Relaxed crystal structures

CsTaTeO6 (P312), relaxed in r2SCAN:
{"group": "P312", "cell": {"a": 5.316, "c": 6.735}, "sites": [["Cs", "1a", 0, 0, 0], ["Ta", "1d", "1/3", "2/3", 0.5], ["Te", "1f", "2/3", "1/3", 0.5], ["O", "6l", 0.4001, 0.0085, 0.6631]]}

CsTaMoO6 (Cc), relaxed in r2SCAN:
{"group": "Ia", "cell": {"a": 7.315, "b": 10.257, "c": 7.578, "beta": 90.48}, "sites": [["Cs", "4a", 0.252, 0.6316, 0], ["Ta", "4a", 0.0092, -0.015, -0.027], ["Mo", "4a", 0.2451, 0.2404, 0.2569], ["O", "4a", 0.2655, 0.9351, -0.0365], ["O", "4a", 0.2531, 0.3214, 0.9709], ["O", "4a", 0.0834, 0.1259, 0.1527], ["O", "4a", 0.4447, 0.131, 0.1562], ["O", "4a", 0.0806, 0.1287, 0.7862], ["O", "4a", 0.4423, 0.1339, 0.786]]}

CsTaWO6 (Ima2), no spin, relaxed in r2SCAN:
{"group": "Ima2", "cell": {"a": 7.355, "b": 10.291, "c": 7.446}, "sites": [["Cs", "4b", 0.25, 0.1302, 0], ["Ta", "4a", 0, 0, 0.4814], ["W", "4b", 0.25, 0.7405, 0.2619], ["O", "4b", 0.25, 0.0648, 0.4808], ["O", "4b", 0.25, 0.6845, 0.4886], ["O", "8c", 0.0694, 0.627, 0.1717], ["O", "8c", 0.0691, 0.6297, 0.7978]]}

Cs2Ta3ReO12 (R3m), relaxed in r2SCAN:
{"group": "R3m", "cell": {"a": 7.377, "c": 18.09}, "sites": [["Cs", "3a", 0, 0, 0.377], ["Cs", "3a", 0, 0, 0.6169], ["Re", "3a", 0, 0, -0.0031], ["Ta", "9b", 0.8362, 0.1638, 0.1649], ["O", "9b", 0.8809, 0.1191, 0.0635], ["O", "9b", 0.1241, 0.8759, 0.1932], ["O", "9b", 0.1188, 0.8812, 0.9438], ["O", "9b", 0.875, 0.125, 0.8185]]}

Cs2Ta3ReO12 (R3m), relaxed in HSE06:
{"group": "R3m", "cell": {"a": 7.365, "c": 18.149}, "sites": [["Cs", "3a", 0, 0, 0.377], ["Cs", "3a", 0, 0, 0.6151], ["Re", "3a", 0, 0, -0.0035], ["Ta", "9b", 0.8368, 0.1632, 0.1644], ["O", "9b", 0.8811, 0.1189, 0.0644], ["O", "9b", 0.1238, 0.8762, 0.1938], ["O", "9b", 0.1183, 0.8817, 0.9455], ["O", "9b", 0.8753, 0.1247, 0.8202]]}

Cs2Nb3ReO12 (R3m), no spin, relaxed in r2SCAN:
{"group": "R3m", "cell": {"a": 7.365, "c": 18.356}, "sites": [["Cs", "3a", 0, 0, 0.377], ["Cs", "3a", 0, 0, 0.6147], ["Re", "3a", 0, 0, -0.0027], ["Nb", "9b", 0.8377, 0.1623, 0.1652], ["O", "9b", 0.8803, 0.1197, 0.0671], ["O", "9b", 0.1235, 0.8765, 0.1964], ["O", "9b", 0.1198, 0.8802, 0.949], ["O", "9b", 0.8754, 0.1246, 0.8247]]}

Cs2Nb3ReO12 (R3), relaxed in r2SCAN:
{"group": "R3", "cell": {"a": 7.371, "c": 18.325}, "sites": [["Cs", "3a", 0, 0, 0], ["Cs", "3a", 0, 0, 0.2388], ["Nb", "9b", 0.0084, 0.515, 0.1167], ["Re", "3a", 0, 0, 0.618], ["O", "9b", 0.0839, 0.5403, 0.4578], ["O", "9b", 0.0942, 0.5505, 0.2151], ["O", "9b", 0.2081, 0.4196, 0.0856], ["O", "9b", 0.2125, 0.7851, 0.3333]]}

Cs2Nb3ReO12 (Cm), no spin, relaxed in r2SCAN:
{"group": "Cm", "cell": {"a": 12.755, "b": 7.366, "c": 7.4, "beta": 124.59}, "sites": [["Cs", "2a", 0, 0, 0], ["Cs", "2a", 0.2309, 0, 0.7074], ["Nb", "2a", 0.5932, 0, 0.3037], ["Nb", "4b", 0.3674, 0.2458, 0.374], ["Re", "2a", 0.6289, 0, 0.8527], ["O", "2a", 0.2987, 0, 0.2796], ["O", "2a", 0.5482, 0, 0.0099], ["O", "2a", 0.6646, 0, 0.6521], ["O", "2a", 0.918, 0, 0.3935], ["O", "4b", 0.2308, 0.321, 0.0188], ["O", "4b", 0.2319, 0.3137, 0.3985], ["O", "4b", 0.4813, 0.1868, 0.2722], ["O", "4b", 0.4921, 0.1815, 0.6659]]}

CsTaWO6 (P41), relaxed in r2SCAN:
{"group": "P4_1", "cell": {"a": 7.34, "c": 10.445}, "sites": [["Cs", "4a", 0.7502, 0.2433, 0.63], ["W", "4a", 1.0001, 0.2518, 0.0063], ["Ta", "4a", 0.5092, 0.2526, 0.0029], ["O", "4a", 0.76, 0.2412, 0.9361], ["O", "4a", 0.7573, 0.249, 0.3046], ["O", "4a", 0.9389, 0.0687, 0.123], ["O", "4a", 0.5672, 0.4428, 0.1185], ["O", "4a", 0.9424, 0.4351, 0.1186], ["O", "4a", 0.5721, 0.0622, 0.1242]]}

Cs2Nb3ReO12 (R3m), relaxed in r2SCAN:
{"group": "R3m", "cell": {"a": 7.365, "c": 18.355}, "sites": [["Cs", "3a", 0, 0, 0.377], ["Cs", "3a", 0, 0, 0.6151], ["Re", "3a", 0, 0, -0.0021], ["Nb", "9b", 0.8376, 0.1624, 0.1658], ["O", "9b", 0.8803, 0.1197, 0.0676], ["O", "9b", 0.1234, 0.8766, 0.197], ["O", "9b", 0.1197, 0.8803, 0.9495], ["O", "9b", 0.8754, 0.1246, 0.8253]]}

Cs2Ta3TcO12 (R3m), relaxed in BEEF-vdW:
{"group": "R3m", "cell": {"a": 7.44, "c": 18.644}, "sites": [["Cs", "3a", 0, 0, 0.377], ["Cs", "3a", 0, 0, 0.615], ["Tc", "3a", 0, 0, -0.0071], ["Ta", "9b", 0.8381, 0.1619, 0.1608], ["O", "9b", 0.8779, 0.1221, 0.0639], ["O", "9b", 0.1236, 0.8764, 0.1921], ["O", "9b", 0.1186, 0.8814, 0.946], ["O", "9b", 0.8757, 0.1243, 0.8219]]}

Cs2TiMo3O12 (R3), relaxed in BEEF-vdW:
{"group": "R3", "cell": {"a": 7.631, "c": 17.314}, "sites": [["Cs", "3a", 0, 0, 0.374], ["Cs", "3a", 0, 0, 0.6393], ["Ti", "3a", 0, 0, 0.0005], ["Mo", "9b", 0.8803, 0.2114, 0.1725], ["O", "9b", 0.8692, 0.1111, 0.0757], ["O", "9b", 0.1331, 0.8786, 0.201], ["O", "9b", 0.1093, 0.8686, 0.9405], ["O", "9b", 0.8791, 0.1343, 0.8145]]}

CsNbWO6 (P41), relaxed in BEEF-vdW:
{"group": "P4_1", "cell": {"a": 7.441, "c": 10.711}, "sites": [["Cs", "4a", 0.749, 0.2435, 0.63], ["W", "4a", -0.0121, 0.253, 0.005], ["Nb", "4a", 0.5021, 0.2546, 0.0096], ["O", "4a", 0.7616, 0.2452, 0.9316], ["O", "4a", 0.7554, 0.2492, 0.2953], ["O", "4a", 0.942, 0.0695, 0.1153], ["O", "4a", 0.5659, 0.4438, 0.1124], ["O", "4a", 0.9442, 0.4368, 0.1108], ["O", "4a", 0.5733, 0.0661, 0.1172]]}

Cs2Nb3TcO12 (R3m), no spin, relaxed in r2SCAN:
{"group": "R3m", "cell": {"a": 7.354, "c": 18.494}, "sites": [["Cs", "3a", 0, 0, 0.377], ["Cs", "3a", 0, 0, 0.6126], ["Tc", "3a", 0, 0, -0.005], ["Nb", "9b", 0.8386, 0.1614, 0.1633], ["O", "9b", 0.8787, 0.1213, 0.0669], ["O", "9b", 0.1233, 0.8767, 0.1963], ["O", "9b", 0.1196, 0.8804, 0.9499], ["O", "9b", 0.8755, 0.1245, 0.8267]]}

Cs2Nb3TcO12 (R3m), relaxed in r2SCAN:
{"group": "R3m", "cell": {"a": 7.354, "c": 18.492}, "sites": [["Cs", "3a", 0, 0, 0.377], ["Cs", "3a", 0, 0, 0.6126], ["Tc", "3a", 0, 0, -0.0049], ["Nb", "9b", 0.8386, 0.1614, 0.1634], ["O", "9b", 0.8787, 0.1213, 0.067], ["O", "9b", 0.1233, 0.8767, 0.1964], ["O", "9b", 0.1196, 0.8804, 0.95], ["O", "9b", 0.8755, 0.1245, 0.8268]]}

Cs2Nb3TcO12 (P213), relaxed in r2SCAN:
{"group": "P2_13", "cell": {"a": 10.472}, "sites": [["Cs", "4a", -0.0012, -0.0012, -0.0012], ["Cs", "4a", 0.2424, 0.2424, 0.2424], ["Tc", "4a", 0.6179, 0.6179, 0.6179], ["Nb", "12b", 0.6187, 0.374, 0.357], ["O", "12b", 0.6876, 0.5106, 0.5082], ["O", "12b", 0.3185, 0.5071, 0.5096], ["O", "12b", 0.5693, 0.7512, 0.7444], ["O", "12b", 0.9433, 0.7472, 0.7452]]}

Cs2Nb3TcO12 (Pmn21), relaxed in r2SCAN:
{"group": "Pmn2_1", "cell": {"a": 7.313, "b": 7.552, "c": 10.387}, "sites": [["Cs", "2a", 0, 0.2386, 0.63], ["Cs", "2a", 0, 0.7627, 0.396], ["Tc", "2a", 0, 0.0305, 0.0061], ["Nb", "2a", 0, 0.5286, 0.0265], ["Nb", "4b", 0.255, 0.2583, 0.2674], ["O", "2a", 0, 0.2432, 0.9428], ["O", "2a", 0, 0.7535, 0.0822], ["O", "2a", 0, 0.2252, 0.3176], ["O", "2a", 0, 0.772, 0.696], ["O", "4b", 0.1776, 0.0589, 0.1236], ["O", "4b", 0.1898, 0.4257, 0.1316], ["O", "4b", 0.1754, 0.9347, 0.8916], ["O", "4b", 0.1885, 0.5637, 0.8855]]}

Cs2Nb3TcO12 (P21), relaxed in r2SCAN:
{"group": "P2_1", "cell": {"a": 7.543, "b": 10.427, "c": 7.299, "beta": 89.6}, "sites": [["Cs", "2a", 0.2373, 0.63, 0.7455], ["Cs", "2a", 0.7529, 0.3946, 0.7441], ["Tc", "2a", 0.0286, 0.0068, 0.7614], ["Nb", "2a", 0.5276, 0.0231, 0.7369], ["Nb", "2a", 0.2768, 0.2566, 0.0201], ["Nb", "2a", 0.2404, 0.2743, 0.5096], ["O", "2a", 0.2403, 0.9422, 0.7454], ["O", "2a", 0.7541, 0.0776, 0.7532], ["O", "2a", 0.2272, 0.314, 0.7687], ["O", "2a", 0.7707, 0.6937, 0.7368], ["O", "2a", 0.0623, 0.1173, 0.9412], ["O", "2a", 0.0527, 0.1261, 0.5834], ["O", "2a", 0.4269, 0.1194, 0.949], ["O", "2a", 0.4271, 0.1359, 0.5685], ["O", "2a", 0.9296, 0.8866, 0.9109], ["O", "2a", 0.9379, 0.8921, 0.5581], ["O", "2a", 0.5498, 0.8741, 0.9251], ["O", "2a", 0.5715, 0.8889, 0.5489]]}
